Relaxed structures: I-42d AgAlSe2(101) on F-43m GaP(100)

4 cells of AgAlSe2(101) on 10 of GaP(100), with [10-1] along [02-1]; the film is strained by +1.7% and −2.1% in the plane and +0.0% along its normal. The learned potential PET-MAD placed the film on the substrate, for up to three pairs of terminations. DFT then relaxed up to 6 Å on each side of the interface, with the rest of the substrate held and the rest of the film rigid, and the same atoms of each slab alone.

The strained slab of I-42d AgAlSe2(101) alone (32 Ag, 32 Al and 64 Se atoms), relaxed in r2SCAN+rVV10:
128
Lattice="-3.8427 11.5282 0 -11.5282 -3.8427 0 0 0 33.6" pbc="T T F"
Se -12.998 1.78 6.963
Se -7.233 3.702 6.963
Se -12.037 8.505 6.963
Se -6.273 10.427 6.963
Ag -10.725 1.037 7.53
Ag -4.96 2.958 7.53
Ag -9.764 7.761 7.53
Ag -4 9.683 7.53
Ag -6.898 -1.218 8.313
Ag -1.133 0.703 8.313
Ag -11.701 3.585 8.313
Ag -5.937 5.506 8.313
Se -8.658 0.704 8.848
Se -2.894 2.625 8.848
Se -13.461 5.507 8.848
Se -7.697 7.428 8.848
Al -7.861 2.985 9.105
Al -2.097 4.907 9.104
Al -12.665 7.789 9.104
Al -6.901 9.71 9.104
Se -10.696 -2.415 9.843
Se -4.932 -0.494 9.843
Se -9.735 4.31 9.843
Se -3.971 6.231 9.843
Al -10.1 -0.203 10.542
Al -4.336 1.719 10.542
Al -9.14 6.522 10.541
Al -3.375 8.443 10.542
Se -12.107 1.004 10.988
Se -6.343 2.925 10.989
Se -11.146 7.729 10.988
Se -5.382 9.65 10.988
Ag -6.424 -1.422 11.819
Ag -0.659 0.5 11.819
Ag -11.227 3.382 11.819
Ag -5.463 5.303 11.819
Se -8.731 -0.274 12.493
Se -2.967 1.647 12.493
Se -13.535 4.529 12.493
Se -7.77 6.45 12.493
Ag -7.628 2.048 13.131
Ag -1.864 3.969 13.131
Ag -12.431 6.851 13.131
Ag -6.667 8.773 13.131
Se -10.678 -3.295 13.999
Se -4.914 -1.374 13.999
Se -9.718 3.429 13.999
Se -3.954 5.351 13.999
Al -9.797 -1.125 14.454
Al -4.032 0.796 14.454
Al -8.836 5.6 14.454
Al -3.072 7.521 14.454
Se -11.635 0.242 15.109
Se -5.871 2.163 15.109
Se -10.674 6.967 15.109
Se -4.91 8.888 15.109
Al -10.987 2.44 15.77
Al -5.223 4.361 15.77
Al -10.026 9.165 15.77
Al -4.262 11.086 15.77
Se -8.188 -1.154 16.225
Se -2.424 0.767 16.225
Se -12.991 3.649 16.225
Se -7.227 5.571 16.225
Ag -7.344 1.208 17.09
Ag -1.58 3.13 17.09
Ag -12.148 6.012 17.09
Ag -6.384 7.933 17.09
Se -9.622 2.399 17.732
Se -3.858 4.321 17.732
Se -14.426 7.203 17.732
Se -8.662 9.124 17.732
Ag -9.48 -2.003 18.37
Ag -3.716 -0.082 18.37
Ag -8.519 4.722 18.37
Ag -2.755 6.643 18.37
Se -11.57 -0.622 19.238
Se -5.806 1.3 19.238
Se -10.609 6.103 19.238
Se -4.845 8.024 19.238
Al -10.688 1.549 19.693
Al -4.924 3.47 19.693
Al -9.727 8.274 19.693
Al -3.963 10.195 19.693
Se -7.722 -1.888 20.348
Se -1.958 0.034 20.348
Se -12.526 2.916 20.348
Se -6.762 4.837 20.348
Al -7.075 0.31 21.008
Al -1.311 2.232 21.008
Al -11.878 5.114 21.008
Al -6.114 7.035 21.008
Se -9.079 1.52 21.464
Se -3.315 3.441 21.464
Se -13.883 6.323 21.464
Se -8.118 8.245 21.464
Ag -9.177 -2.84 22.4
Ag -3.413 -0.919 22.4
Ag -8.216 3.885 22.4
Ag -2.452 5.806 22.4
Se -11.492 -1.655 22.959
Se -5.728 0.267 22.959
Se -10.531 5.07 22.959
Se -4.767 6.991 22.959
Ag -10.175 0.537 23.655
Ag -4.411 2.458 23.655
Ag -9.215 7.262 23.655
Ag -3.451 9.183 23.655
Se -12.296 2.013 24.43
Se -6.532 3.934 24.43
Se -11.335 8.737 24.43
Se -5.571 10.659 24.43
Al -6.771 -0.517 24.988
Al -1.007 1.404 24.988
Al -11.574 4.286 24.988
Al -5.81 6.207 24.988
Al -8.37 3.005 25.539
Al -2.606 4.926 25.539
Al -13.173 7.808 25.539
Al -7.409 9.729 25.539
Se -8.649 0.703 25.79
Se -2.885 2.624 25.79
Se -13.452 5.506 25.79
Se -7.688 7.427 25.79
Se -10.864 -2.416 26.635
Se -5.1 -0.495 26.635
Se -9.903 4.309 26.635
Se -4.139 6.23 26.635

The interface (32 Ag, 32 Al, 70 Ga, 70 P and 64 Se atoms), relaxed in r2SCAN+rVV10:
268
Lattice="-3.8427 11.5282 0 -11.5282 -3.8427 0 0 0 53.76" pbc="T T F"
P -5.761 -0.011 6.954
P -9.604 3.831 6.954
P -1.919 3.831 6.954
P -13.447 7.674 6.954
P -5.761 7.674 6.954
Ga -7.219 -0.002 8.647
Ga -11.062 3.841 8.647
Ga -3.376 3.841 8.647
Ga -14.904 7.684 8.647
Ga -7.219 7.684 8.647
Ga -11.995 -0.001 8.652
Ga -4.31 -0.001 8.652
Ga -8.153 3.842 8.652
Ga -11.995 7.685 8.652
Ga -4.31 7.685 8.652
P -11.526 -1.923 9.929
P -7.686 -1.92 9.93
P -11.528 1.922 9.93
P -7.683 1.92 9.929
P -3.843 1.922 9.93
P -11.526 5.763 9.929
P -7.686 5.765 9.93
P -3.841 5.763 9.929
P -7.683 9.605 9.929
P -3.843 9.608 9.93
Ga -9.606 -1.896 11.31
Ga -13.448 1.947 11.31
Ga -9.606 1.894 11.308
Ga -5.763 1.947 11.31
Ga -1.92 1.894 11.308
Ga -13.448 5.737 11.308
Ga -5.763 5.737 11.308
Ga -9.606 5.79 11.31
Ga -9.606 9.58 11.308
Ga -5.763 9.632 11.31
P -9.608 -0.001 12.679
P -5.765 -0.001 12.652
P -1.922 -0.001 12.679
P -13.45 3.842 12.679
P -9.608 3.842 12.652
P -5.765 3.842 12.679
P -1.922 3.842 12.652
P -13.451 7.685 12.652
P -9.608 7.685 12.679
P -5.765 7.685 12.652
Ga -11.528 0 14.018
Ga -7.685 0 14.018
Ga -3.843 0 14.018
Ga 0 0 14.018
Ga -11.528 3.843 14.018
Ga -7.685 3.843 14.018
Ga -3.843 3.843 14.018
Ga -11.528 7.685 14.018
Ga -7.685 7.685 14.018
Ga -3.843 7.685 14.018
P -11.528 -1.921 15.377
P -7.685 -1.921 15.377
P -11.528 1.921 15.377
P -7.685 1.921 15.377
P -3.843 1.921 15.377
P -11.528 5.764 15.377
P -7.685 5.764 15.377
P -3.843 5.764 15.377
P -7.685 9.607 15.377
P -3.843 9.607 15.377
Ga -9.607 -1.921 16.735
Ga -5.764 -1.921 16.735
Ga -9.607 1.921 16.735
Ga -5.764 1.921 16.735
Ga -1.921 1.921 16.735
Ga -13.449 5.764 16.735
Ga -9.607 5.764 16.735
Ga -5.764 5.764 16.735
Ga -1.921 5.764 16.735
Ga -5.764 9.607 16.735
P -9.607 0 18.094
P -5.764 0 18.094
P -1.921 0 18.094
P -13.449 3.843 18.094
P -9.607 3.843 18.094
P -5.764 3.843 18.094
P -1.921 3.843 18.094
P -13.449 7.685 18.094
P -9.607 7.685 18.094
P -5.764 7.685 18.094
Ga -11.528 0 19.453
Ga -7.685 0 19.453
Ga -3.843 0 19.453
Ga 0 0 19.453
Ga -11.528 3.843 19.453
Ga -7.685 3.843 19.453
Ga -3.843 3.843 19.453
Ga -11.528 7.685 19.453
Ga -7.685 7.685 19.453
Ga -3.843 7.685 19.453
P -11.505 -1.945 20.796
P -7.691 -1.923 20.833
P -11.533 1.938 20.802
P -7.705 1.909 20.78
P -3.833 1.91 20.776
P -11.582 5.768 20.849
P -7.715 5.772 20.791
P -3.844 5.774 20.788
P -7.649 9.609 20.848
P -3.85 9.619 20.856
Ga -5.766 1.848 22.081
Ga -1.908 1.852 22.112
Ga -5.786 5.776 22.103
Ga -9.623 -1.93 22.212
Ga -5.75 -1.915 22.177
Ga -9.61 1.911 22.158
Ga -13.46 2.022 22.151
Ga -9.63 5.784 22.157
Ga -13.497 5.763 22.287
Ga -5.735 9.644 22.284
P -1.854 3.842 23.323
P -5.806 3.782 23.371
P -9.664 0.011 23.533
P -5.803 0.014 23.538
P -9.616 3.859 23.495
P -9.622 7.686 23.534
P -5.646 7.598 23.572
P -2.069 0.08 23.688
P -13.481 3.836 23.688
P -13.457 7.705 23.676
Ga -3.804 4.011 24.483
Ga -7.621 8.083 24.63
Ga -7.692 3.335 24.673
Ga -11.599 -3.325 24.836
Ga -7.729 0.043 24.866
Ga -11.616 0.29 24.857
Ga -11.455 3.825 24.976
Ga -11.467 7.897 25.03
Ga -4.116 -0.119 25.179
Ga -3.858 7.224 25.153
P -11.963 -1.54 26.299
P -11.421 5.822 26.275
P -7.487 9.511 26.326
P -7.911 1.856 26.362
P -3.926 5.181 26.351
Ag -13.013 2.039 26.451
Ag -10.364 1.911 26.62
Ag -7.631 -1.77 26.695
Ag -6.003 3.394 26.967
Ag -5.546 10.766 27.149
Se -4.272 1.285 27.302
Se -9.357 5.745 27.312
Se -3.975 8.48 27.265
Ag -2.472 3.325 27.394
Se -10.199 -0.959 27.619
Ag -13.043 4.753 27.777
Ag -8.81 8.241 27.95
Se -5.898 5.172 28.947
Se -11.307 3.07 29.025
Se -6.593 -1.57 29.078
Se -0.458 0.089 29.235
Al -5.592 0.619 29.317
Al -4.831 7.267 29.278
Al -10.432 5.296 29.474
Al -11.41 -1.495 29.651
Se -7.523 1.956 29.829
Se -12.332 6.703 29.903
Se -6.676 8.652 29.935
Se -1.793 3.766 29.95
Al -12.718 2.129 30.721
Al -6.943 4.073 30.746
Al -5.961 10.786 30.721
Al -11.756 8.853 30.764
Se -3.208 7.213 31.083
Se -4.092 0.528 31.174
Se -8.911 5.32 31.282
Se -9.787 -1.321 31.356
Ag -8.87 1.158 31.924
Ag -13.771 5.751 31.941
Ag -3.228 2.902 32.01
Ag -8.003 7.736 31.991
Se -11.318 2.067 32.678
Se -5.554 3.988 32.678
Se -10.357 8.792 32.678
Se -4.593 10.713 32.678
Ag -11.175 -2.336 33.317
Ag -5.411 -0.414 33.317
Ag -10.215 4.389 33.317
Ag -4.451 6.31 33.317
Se -7.501 0.967 34.185
Se -1.737 2.888 34.185
Se -12.305 5.771 34.185
Se -6.54 7.692 34.185
Al -12.383 1.216 34.64
Al -6.619 3.138 34.64
Al -11.423 7.941 34.64
Al -5.659 9.862 34.64
Se -9.418 -2.22 35.295
Se -3.654 -0.299 35.295
Se -8.457 4.505 35.295
Se -2.693 6.426 35.295
Al -8.77 -0.022 35.955
Al -3.006 1.899 35.955
Al -13.574 4.781 35.955
Al -7.81 6.703 35.955
Se -10.775 1.187 36.411
Se -5.011 3.109 36.411
Se -9.814 7.912 36.411
Se -4.05 9.833 36.411
Ag -10.892 -3.175 37.275
Ag -5.128 -1.254 37.275
Ag -9.931 3.55 37.275
Ag -4.167 5.471 37.275
Se -7.406 -0.063 37.917
Se -1.642 1.859 37.917
Se -12.209 4.741 37.917
Se -6.445 6.662 37.917
Ag -12.067 0.338 38.556
Ag -6.303 2.259 38.556
Ag -11.106 7.063 38.556
Ag -5.342 8.984 38.556
Se -9.353 -3.084 39.424
Se -3.589 -1.163 39.424
Se -8.392 3.641 39.424
Se -2.628 5.562 39.424
Al -8.471 -0.913 39.879
Al -2.707 1.008 39.879
Al -13.275 3.89 39.879
Al -7.511 5.811 39.879
Se -10.309 0.454 40.534
Se -4.545 2.375 40.534
Se -9.349 7.178 40.534
Se -3.585 9.1 40.534
Al -9.662 2.652 41.194
Al -3.897 4.573 41.194
Al -14.465 7.455 41.194
Al -8.701 9.376 41.194
Se -6.863 -0.942 41.65
Se -1.099 0.979 41.65
Se -11.666 3.861 41.65
Se -5.902 5.782 41.65
Ag -11.764 -0.499 42.585
Ag -6 1.422 42.585
Ag -10.803 6.226 42.585
Ag -5.039 8.147 42.585
Se -8.315 2.608 43.144
Se -2.551 4.529 43.144
Se -13.118 7.411 43.144
Se -7.354 9.332 43.144
Ag -7.959 -1.925 43.84
Ag -2.195 -0.004 43.84
Ag -12.762 2.878 43.84
Ag -6.998 4.799 43.84
Se -10.079 -0.45 44.615
Se -4.315 1.472 44.615
Se -9.118 6.275 44.615
Se -3.354 8.197 44.615
Al -9.358 1.824 45.173
Al -3.594 3.745 45.173
Al -14.161 6.627 45.173
Al -8.397 8.549 45.173
Al -11.917 -1.379 45.725
Al -6.153 0.542 45.725
Al -10.956 5.346 45.725
Al -5.192 7.267 45.725
Se -6.432 -1.76 45.975
Se -0.668 0.162 45.975
Se -11.236 3.044 45.975
Se -5.471 4.965 45.975
Se -7.687 1.846 46.821
Se -1.923 3.768 46.821
Se -12.49 6.65 46.821
Se -6.726 8.571 46.821

The interface (32 Ag, 32 Al, 70 Ga, 70 P and 64 Se atoms), relaxed in r2SCAN+rVV10:
268
Lattice="-3.8427 11.5282 0 -11.5282 -3.8427 0 0 0 53.76" pbc="T T F"
P -5.761 -0.011 7.062
P -9.604 3.831 7.062
P -1.919 3.831 7.062
P -13.447 7.674 7.062
P -5.761 7.674 7.062
Ga -11.995 -0.001 8.76
Ga -7.219 -0.002 8.755
Ga -4.31 -0.001 8.76
Ga -11.062 3.841 8.755
Ga -8.153 3.842 8.76
Ga -3.376 3.841 8.755
Ga -14.904 7.684 8.755
Ga -11.995 7.685 8.76
Ga -7.219 7.684 8.755
Ga -4.31 7.685 8.76
P -11.526 -1.923 10.037
P -7.686 -1.92 10.037
P -11.528 1.922 10.037
P -7.683 1.92 10.037
P -3.843 1.922 10.037
P -11.526 5.763 10.037
P -7.686 5.765 10.037
P -3.841 5.763 10.037
P -7.683 9.605 10.037
P -3.843 9.608 10.037
Ga -9.606 -1.896 11.417
Ga -13.448 1.947 11.417
Ga -9.606 1.894 11.416
Ga -5.763 1.947 11.417
Ga -1.92 1.894 11.416
Ga -13.448 5.737 11.416
Ga -5.763 5.737 11.416
Ga -9.606 5.79 11.417
Ga -9.606 9.58 11.416
Ga -5.763 9.632 11.417
P -9.608 -0.001 12.787
P -5.765 -0.001 12.76
P -1.922 -0.001 12.787
P -13.45 3.842 12.787
P -9.608 3.842 12.76
P -5.765 3.842 12.787
P -1.922 3.842 12.76
P -13.451 7.685 12.76
P -9.608 7.685 12.787
P -5.765 7.685 12.76
Ga -11.528 0 14.126
Ga -7.685 0 14.126
Ga -3.843 0 14.126
Ga 0 0 14.126
Ga -11.528 3.843 14.126
Ga -7.685 3.843 14.126
Ga -3.843 3.843 14.126
Ga -11.528 7.685 14.126
Ga -7.685 7.685 14.126
Ga -3.843 7.685 14.126
P -11.528 -1.921 15.485
P -7.685 -1.921 15.485
P -11.528 1.921 15.485
P -7.685 1.921 15.485
P -3.843 1.921 15.485
P -11.528 5.764 15.485
P -7.685 5.764 15.485
P -3.843 5.764 15.485
P -7.685 9.607 15.485
P -3.843 9.607 15.485
Ga -9.607 -1.921 16.843
Ga -5.764 -1.921 16.843
Ga -9.607 1.921 16.843
Ga -5.764 1.921 16.843
Ga -1.921 1.921 16.843
Ga -13.449 5.764 16.843
Ga -9.607 5.764 16.843
Ga -5.764 5.764 16.843
Ga -1.921 5.764 16.843
Ga -5.764 9.607 16.843
P -9.607 0 18.202
P -5.764 0 18.202
P -1.921 0 18.202
P -13.449 3.843 18.202
P -9.607 3.843 18.202
P -5.764 3.843 18.202
P -1.921 3.843 18.202
P -13.449 7.685 18.202
P -9.607 7.685 18.202
P -5.764 7.685 18.202
Ga -11.528 0 19.56
Ga -7.685 0 19.56
Ga -3.843 0 19.56
Ga 0 0 19.56
Ga -11.528 3.843 19.56
Ga -7.685 3.843 19.56
Ga -3.843 3.843 19.56
Ga -11.528 7.685 19.56
Ga -7.685 7.685 19.56
Ga -3.843 7.685 19.56
P -11.525 -1.935 20.882
P -7.687 -1.933 20.923
P -11.533 1.924 20.88
P -7.572 1.927 20.864
P -3.862 1.909 20.949
P -11.59 5.796 20.944
P -7.65 5.773 20.922
P -3.902 5.757 20.874
P -3.898 9.607 20.949
P -7.644 9.605 21.007
Ga -9.512 1.999 22.09
Ga -1.899 1.904 22.233
Ga -9.606 5.819 22.203
Ga -1.989 5.752 22.173
Ga -9.632 -1.918 22.255
Ga -5.781 -1.907 22.3
Ga -5.743 5.747 22.342
Ga -13.553 5.803 22.339
Ga -5.758 1.887 22.384
Ga -5.715 9.531 22.477
P -9.612 0.103 23.396
P -13.415 3.793 23.529
P -1.909 3.824 23.531
P -9.55 3.884 23.456
P -1.942 0.071 23.746
P -9.573 7.694 23.651
P -5.861 -0.063 23.776
P -5.751 3.832 23.758
P -13.636 7.791 23.769
P -5.635 7.533 23.874
Ga -11.472 0.81 24.632
Ga -11.598 7.137 24.653
Ga -11.422 3.35 24.77
Ga -3.878 -0.243 25.043
Ga -7.925 0.242 24.967
Ga -7.786 3.742 24.962
Ga -3.744 3.801 25.005
Ga -3.515 7.165 25.127
Ga -7.676 7.696 25.111
Ga -11.728 -3.15 25.23
P -11.906 5.361 25.989
P -11.408 -0.952 26.2
P -8.283 2.026 26.357
P -7.548 9.517 26.454
Se -9.211 -1.493 26.638
P -3.286 5.333 26.577
Se -4.133 1.607 26.698
Se -8.344 5.801 26.674
Se -3.309 8.699 27.013
Al -12.781 0.682 27.473
Al -10.788 6.485 27.616
Al -5.58 9.204 27.582
Al -6.444 2.023 27.703
Se -0.824 -0.045 27.825
Se -10.318 8.821 27.913
Se -11.42 2.519 28.102
Se -5.581 4.08 28.403
Al -2.642 1.253 28.685
Al -13.18 3.999 28.717
Al -7.172 5.702 28.817
Al -8.194 -1.347 28.856
Se -6.441 7.885 29.415
Se -7.309 0.752 29.532
Se -1.772 3.284 29.452
Se -12.174 6 29.505
Ag -14.53 7.254 29.884
Ag -9.478 2.296 29.954
Ag -8.69 9.164 29.982
Ag -3.816 4.695 30.234
Se -3.592 0.03 30.547
Se -8.496 4.804 30.641
Se -9.518 -1.986 30.715
Se -2.74 6.981 30.686
Ag -11.58 -0.568 31.471
Ag -4.914 8.087 31.534
Ag -5.653 1.283 31.596
Ag -10.526 6.098 31.593
Se -10.95 1.845 32.222
Se -5.185 3.766 32.222
Se -9.989 8.57 32.222
Se -4.225 10.491 32.222
Al -8.154 -1.751 32.678
Al -2.39 0.17 32.678
Al -12.957 3.052 32.678
Al -7.193 4.974 32.678
Se -7.504 0.445 33.333
Se -1.74 2.367 33.333
Se -12.307 5.249 33.333
Se -6.543 7.17 33.333
Al -9.341 1.815 33.993
Al -3.576 3.736 33.993
Al -14.144 6.618 33.993
Al -8.38 8.54 33.993
Se -9.423 -2.74 34.448
Se -3.659 -0.818 34.448
Se -8.463 3.985 34.448
Se -2.699 5.907 34.448
Ag -11.516 -1.356 35.313
Ag -5.752 0.566 35.313
Ag -10.555 5.369 35.313
Ag -4.791 7.29 35.313
Se -10.408 0.964 35.955
Se -4.644 2.885 35.955
Se -9.447 7.689 35.955
Se -3.683 9.61 35.955
Ag -12.684 2.16 36.593
Ag -6.92 4.081 36.593
Ag -11.723 8.884 36.593
Ag -5.959 10.806 36.593
Se -7.037 -0.285 37.461
Se -1.273 1.637 37.461
Se -11.841 4.519 37.461
Se -6.077 6.44 37.461
Al -9.045 0.923 37.916
Al -3.281 2.844 37.916
Al -13.848 5.726 37.916
Al -8.084 7.647 37.916
Se -8.395 3.119 38.572
Se -2.631 5.04 38.572
Se -13.198 7.922 38.572
Se -7.434 9.844 38.572
Al -11.193 -2.236 39.232
Al -5.428 -0.315 39.232
Al -10.232 4.489 39.232
Al -4.468 6.41 39.232
Se -10.315 -0.066 39.687
Se -4.551 1.856 39.687
Se -9.354 6.659 39.687
Se -3.59 8.58 39.687
Ag -12.407 1.318 40.552
Ag -6.643 3.239 40.552
Ag -11.446 8.043 40.552
Ag -5.682 9.964 40.552
Se -6.496 -1.166 41.194
Se -0.732 0.756 41.194
Se -11.299 3.638 41.194
Se -5.535 5.559 41.194
Ag -8.772 0.03 41.832
Ag -3.007 1.951 41.832
Ag -13.575 4.833 41.832
Ag -7.811 6.755 41.832
Se -7.924 2.392 42.694
Se -2.16 4.313 42.694
Se -12.727 7.196 42.694
Se -6.963 9.117 42.694
Al -10.895 -3.136 43.151
Al -5.131 -1.215 43.151
Al -9.935 3.588 43.151
Al -4.171 5.51 43.151
Se -10.292 -0.912 43.8
Se -4.528 1.01 43.8
Se -9.331 5.813 43.8
Se -3.567 7.735 43.8
Al -12.165 0.396 44.573
Al -6.401 2.318 44.573
Al -11.204 7.121 44.573
Al -5.44 9.042 44.573
Se -6.568 -2.123 44.848
Se -0.804 -0.201 44.848
Se -11.371 2.681 44.848
Se -5.607 4.602 44.848
Ag -8.33 -0.183 45.331
Ag -2.566 1.738 45.331
Ag -13.133 4.62 45.331
Ag -7.369 6.541 45.331
Ag -9.271 2.377 46.124
Ag -3.506 4.299 46.124
Ag -14.074 7.181 46.124
Ag -8.31 9.102 46.124
Se -7.022 1.583 46.715
Se -1.258 3.505 46.715
Se -11.825 6.387 46.715
Se -6.061 8.308 46.715

The strained slab of I-42d AgAlSe2(101) alone (32 Ag, 32 Al and 64 Se atoms), relaxed in r2SCAN+rVV10:
128
Lattice="-3.8427 11.5282 0 -11.5282 -3.8427 0 0 0 33.6" pbc="T T F"
Se -10.105 -0.959 6.967
Se -4.342 0.964 6.967
Se -9.145 5.767 6.968
Se -3.381 7.689 6.967
Se -6.565 -2.168 7.806
Se -0.8 -0.247 7.806
Se -11.368 2.635 7.806
Se -5.604 4.557 7.807
Al -11.649 0.331 8.07
Al -5.886 2.253 8.07
Al -10.689 7.056 8.07
Al -4.925 8.978 8.07
Al -8.437 -0.944 8.62
Al -2.672 0.977 8.62
Al -13.24 3.86 8.62
Al -7.476 5.781 8.62
Se -7.741 1.339 9.159
Se -1.977 3.261 9.159
Se -12.544 6.143 9.159
Se -6.78 8.064 9.159
Ag -9.869 2.829 9.95
Ag -4.105 4.751 9.95
Ag -14.672 7.633 9.95
Ag -8.908 9.554 9.95
Se -9.489 -1.716 10.64
Se -3.725 0.206 10.64
Se -8.528 5.009 10.64
Se -2.764 6.93 10.64
Ag -11.824 -0.538 11.182
Ag -6.06 1.383 11.182
Ag -10.863 6.186 11.182
Ag -5.099 8.108 11.182
Se -10.94 1.826 12.142
Se -5.175 3.748 12.142
Se -9.979 8.551 12.142
Se -4.215 10.472 12.142
Al -8.144 -1.77 12.597
Al -2.38 0.151 12.597
Al -12.947 3.033 12.597
Al -7.183 4.955 12.597
Se -7.494 0.427 13.252
Se -1.73 2.348 13.252
Se -12.297 5.23 13.252
Se -6.533 7.151 13.252
Al -9.331 1.796 13.913
Al -3.567 3.718 13.913
Al -14.134 6.6 13.913
Al -8.37 8.521 13.913
Se -9.413 -2.758 14.368
Se -3.649 -0.837 14.368
Se -8.453 3.966 14.368
Se -2.689 5.888 14.368
Ag -11.506 -1.375 15.233
Ag -5.742 0.547 15.233
Ag -10.545 5.35 15.233
Ag -4.781 7.271 15.233
Se -10.398 0.945 15.875
Se -4.634 2.866 15.875
Se -9.437 7.67 15.875
Se -3.673 9.591 15.875
Ag -12.674 2.141 16.513
Ag -6.91 4.062 16.513
Ag -11.713 8.866 16.513
Ag -5.949 10.787 16.513
Se -7.027 -0.303 17.381
Se -1.263 1.618 17.381
Se -11.831 4.5 17.381
Se -6.067 6.421 17.381
Al -9.035 0.904 17.836
Al -3.271 2.825 17.836
Al -13.838 5.707 17.836
Al -8.074 7.629 17.836
Se -8.385 3.1 18.491
Se -2.621 5.022 18.491
Se -13.188 7.904 18.491
Se -7.424 9.825 18.491
Al -11.183 -2.255 19.152
Al -5.418 -0.333 19.152
Al -10.222 4.47 19.152
Al -4.458 6.391 19.152
Se -10.305 -0.085 19.607
Se -4.541 1.837 19.607
Se -9.344 6.64 19.607
Se -3.58 8.562 19.607
Ag -12.397 1.299 20.472
Ag -6.633 3.22 20.472
Ag -11.436 8.024 20.472
Ag -5.672 9.945 20.472
Se -6.486 -1.185 21.113
Se -0.722 0.737 21.113
Se -11.289 3.619 21.113
Se -5.525 5.54 21.113
Ag -8.762 0.011 21.752
Ag -2.998 1.933 21.752
Ag -13.565 4.815 21.752
Ag -7.801 6.736 21.752
Se -7.914 2.373 22.614
Se -2.15 4.295 22.614
Se -12.717 7.177 22.614
Se -6.954 9.098 22.614
Al -10.885 -3.155 23.071
Al -5.121 -1.234 23.071
Al -9.925 3.57 23.071
Al -4.161 5.491 23.071
Se -10.282 -0.93 23.72
Se -4.518 0.991 23.72
Se -9.321 5.794 23.72
Se -3.557 7.716 23.72
Al -12.155 0.377 24.493
Al -6.391 2.299 24.493
Al -11.194 7.102 24.493
Al -5.43 9.024 24.493
Se -6.558 -2.141 24.768
Se -0.794 -0.22 24.768
Se -11.361 2.662 24.768
Se -5.597 4.583 24.768
Ag -8.32 -0.202 25.251
Ag -2.556 1.719 25.251
Ag -13.123 4.601 25.251
Ag -7.359 6.523 25.251
Ag -9.261 2.358 26.044
Ag -3.496 4.28 26.044
Ag -14.064 7.162 26.044
Ag -8.3 9.083 26.044
Se -7.012 1.564 26.634
Se -1.248 3.486 26.634
Se -11.815 6.368 26.634
Se -6.051 8.289 26.634
